Relaxed surfaces of RbKSn2O3 (R-3m)

Miller indices refer to the conventional cell with roughly a = 6.1 Å, c = 14.3 Å. A slab's termination, or an adsorbate's site, needn't be the most stable one. Unless it was free, the lattice is the bulk crystal's, which may come from another functional.

A (0001) slab (6 K, 18 O, 6 Rb and 12 Sn atoms), relaxed in r2SCAN:
42
Lattice="6.0879 0 0 0 10.5446 0 0 0 30.4748" pbc="T T F"
K 0 0.056 8.195
Sn 3.044 8.722 9.324
Sn 0 3.576 9.371
O 1.498 9.721 10.247
O 4.59 9.721 10.247
O 0 1.726 10.315
Rb 3.044 1.837 10.336
Rb 0 6.98 10.336
O 1.474 4.366 10.542
O 4.614 4.366 10.542
O 3.044 7.143 10.596
Sn 0 10.536 11.406
Sn 3.044 5.282 11.475
K 0 3.535 12.828
K 3.044 8.781 12.851
Sn 3.044 1.755 14.179
Sn 0 7.032 14.19
Rb 0 0 15.237
O 3.044 0 15.237
O 1.521 2.626 15.234
O 4.567 2.626 15.234
O 0 5.272 15.237
Rb 3.044 5.272 15.237
O 1.521 7.919 15.241
O 4.567 7.919 15.241
Sn 0 3.512 16.285
Sn 3.044 8.789 16.296
K 3.044 1.763 17.624
K 0 7.01 17.647
Sn 3.044 5.263 19
Sn 0 0.008 19.069
O 3.044 3.401 19.879
O 1.474 6.178 19.933
O 4.614 6.178 19.933
Rb 0 3.565 20.139
Rb 3.044 8.708 20.139
O 1.498 0.824 20.228
O 4.59 0.824 20.228
O 0 8.819 20.159
Sn 0 6.968 21.104
Sn 3.044 1.822 21.15
K 0 10.489 22.28

A (0001) slab (3 K, 9 O, 3 Rb and 6 Sn atoms), relaxed in r2SCAN with the first 7 atoms held:
21
Lattice="6.0879 0 0 -3.044 5.2723 0 0 0 29.0962" pbc="T T F"
Sn 0 3.515 12.808
O 0 1.757 13.859
Rb 3.044 1.757 13.859
O -1.522 4.394 13.859
O 1.522 4.394 13.859
Sn 0 0 14.909
K 0 3.515 16.288
Sn 0 0 8.03
Rb 0 3.515 8.719
O 1.478 0.853 9.164
O 4.61 0.853 9.164
O 3.044 3.565 9.164
Sn 3.044 1.757 10.058
K 0 0 11.361
Sn 3.044 1.757 17.714
Rb 0 0 18.711
O 3.044 0.024 18.847
O 1.543 2.624 18.847
O 4.545 2.624 18.847
Sn 0 3.515 19.864
K 3.044 1.757 20.994

A (10-17) slab (12 K, 36 O, 12 Rb and 24 Sn atoms), relaxed in r2SCAN with the first 34 atoms held:
84
Lattice="12.1758 0 0 -3.044 13.2266 0 0 0 27.5195" pbc="T T F"
O 1.522 5.871 11.823
O 4.566 5.871 11.823
O 7.61 5.871 11.823
O 10.654 5.871 11.823
K 0 12.484 11.823
K 6.088 12.484 11.823
Sn 0 1.399 12.46
Sn 6.088 1.399 12.46
O 0 3.419 12.791
Rb 3.044 3.419 12.791
O 6.088 3.419 12.791
Rb 9.132 3.419 12.791
Sn 0 5.44 13.123
Sn 6.088 5.44 13.123
O 1.522 0.967 13.76
O 4.566 0.967 13.76
O 7.61 0.967 13.76
O 10.654 0.967 13.76
K 3.044 7.581 13.76
K 9.132 7.581 13.76
Sn 0 9.721 14.396
Sn 6.088 9.721 14.396
O 0 11.742 14.728
Rb 3.044 11.742 14.728
O 6.088 11.742 14.728
Rb 9.132 11.742 14.728
Sn 3.044 0.536 15.06
Sn 9.132 0.536 15.06
K 0 2.677 15.696
K 6.088 2.677 15.696
O -1.522 9.29 15.696
O 1.522 9.29 15.696
O 4.566 9.29 15.696
O 7.61 9.29 15.696
K 2.752 9.073 8.148
Sn 5.943 11.126 8.529
Sn -0.311 11.105 8.616
O -0.285 13.144 8.87
Rb 2.61 13.216 8.941
O 5.693 13.118 8.999
Rb 8.724 13.16 9.015
Sn 2.493 1.88 9.225
Sn 8.587 1.874 9.258
O 4.321 10.533 9.621
O 1.37 10.719 9.817
O 7.345 10.813 10.01
K -0.311 4.084 10.119
K 5.837 4.095 10.116
O -1.631 10.883 10.126
O 4.13 2.191 10.184
O 10.211 2.137 10.253
Sn 3.014 6.283 10.526
Sn 9.108 6.361 10.527
O 2.894 8.306 10.832
Rb 6.055 8.287 10.79
Rb -0.14 8.333 10.886
O 9.059 8.323 11.081
Sn 2.941 10.336 11.117
Sn 8.937 10.351 11.255
Sn 2.848 4.807 16.266
Sn 9.027 4.828 16.397
O 2.972 6.836 16.44
Rb 5.948 6.83 16.632
Rb -0.034 6.872 16.73
O 8.984 6.856 16.689
Sn 3.019 8.799 16.992
Sn 9.103 8.88 16.994
O -1.947 12.975 17.328
O 4.109 13.023 17.277
O 4.455 4.27 17.394
K -0.242 11.071 17.403
K 5.767 11.075 17.4
O 1.256 4.346 17.513
O 7.457 4.444 17.696
O 10.407 4.622 17.894
Sn 11.627 0.043 18.275
Sn 5.538 0.076 18.285
O -0.394 2.032 18.5
Rb 2.629 1.993 18.517
Rb 8.704 1.956 18.567
O 5.807 2.028 18.681
Sn 5.778 4.069 18.905
Sn -0.15 4.023 18.987
K 8.842 6.088 19.368

A (01-15) slab (10 K, 30 O, 10 Rb and 20 Sn atoms), relaxed in r2SCAN:
70
Lattice="6.0879 0 0 0 20.0815 0 0 0 28.6551" pbc="T T F"
Rb 0 19.851 7.811
O 3.044 0.202 8.25
Sn 3.044 6.618 8.74
Sn 0 16.494 8.752
K 3.044 2.491 9.329
Sn 0 8.92 9.251
O 1.458 17.76 9.372
O 4.63 17.76 9.372
K 0 12.914 9.471
O 1.491 7.688 9.652
O 4.597 7.688 9.652
Sn 3.044 19.05 9.779
O 3.044 5.157 10.164
Rb 0 5.335 10.447
Rb 3.044 15.564 10.418
O 0 15.35 10.519
Sn 0 1.835 11.299
Sn 3.044 11.919 11.264
K 0 18.21 11.709
O 1.519 3.125 11.821
O 4.569 3.125 11.821
O 1.503 13.135 11.84
O 4.585 13.135 11.84
K 3.044 8.159 11.891
Sn 3.044 4.45 12.117
Sn 0 14.463 12.339
O 3.044 10.755 12.933
Rb 0 10.825 13.037
O 0 0.835 13.075
Rb 3.044 0.826 13.091
Sn 0 7.282 13.838
Sn 3.044 17.286 13.852
K 0 3.526 14.328
O 1.524 8.563 14.317
O 4.564 8.563 14.317
K 3.044 13.567 14.328
O 1.524 18.571 14.338
O 4.564 18.571 14.338
Sn 3.044 9.848 14.803
Sn 0 19.852 14.818
O 0 6.217 15.58
Rb 3.044 6.226 15.565
Rb 0 16.309 15.618
O 3.044 16.378 15.723
Sn 0 12.671 16.316
Sn 3.044 2.602 16.538
O 1.519 3.927 16.834
O 4.569 3.927 16.834
O 1.503 13.998 16.815
O 4.585 13.998 16.815
K 3.044 18.974 16.764
K 0 8.923 16.946
Sn 0 5.217 17.356
Sn 3.044 15.215 17.391
O 0 11.784 18.136
Rb 0 1.717 18.208
Rb 3.044 11.57 18.237
O 3.044 1.895 18.491
Sn 3.044 8.084 18.876
O 1.491 19.445 19.003
O 4.597 19.445 19.003
K 0 14.219 19.184
K 3.044 4.561 19.326
O 1.458 9.374 19.283
O 4.63 9.374 19.283
Sn 0 18.214 19.404
Sn 3.044 0.434 19.915
Sn 0 10.639 19.903
O 3.044 6.85 20.405
Rb 0 7.283 20.844
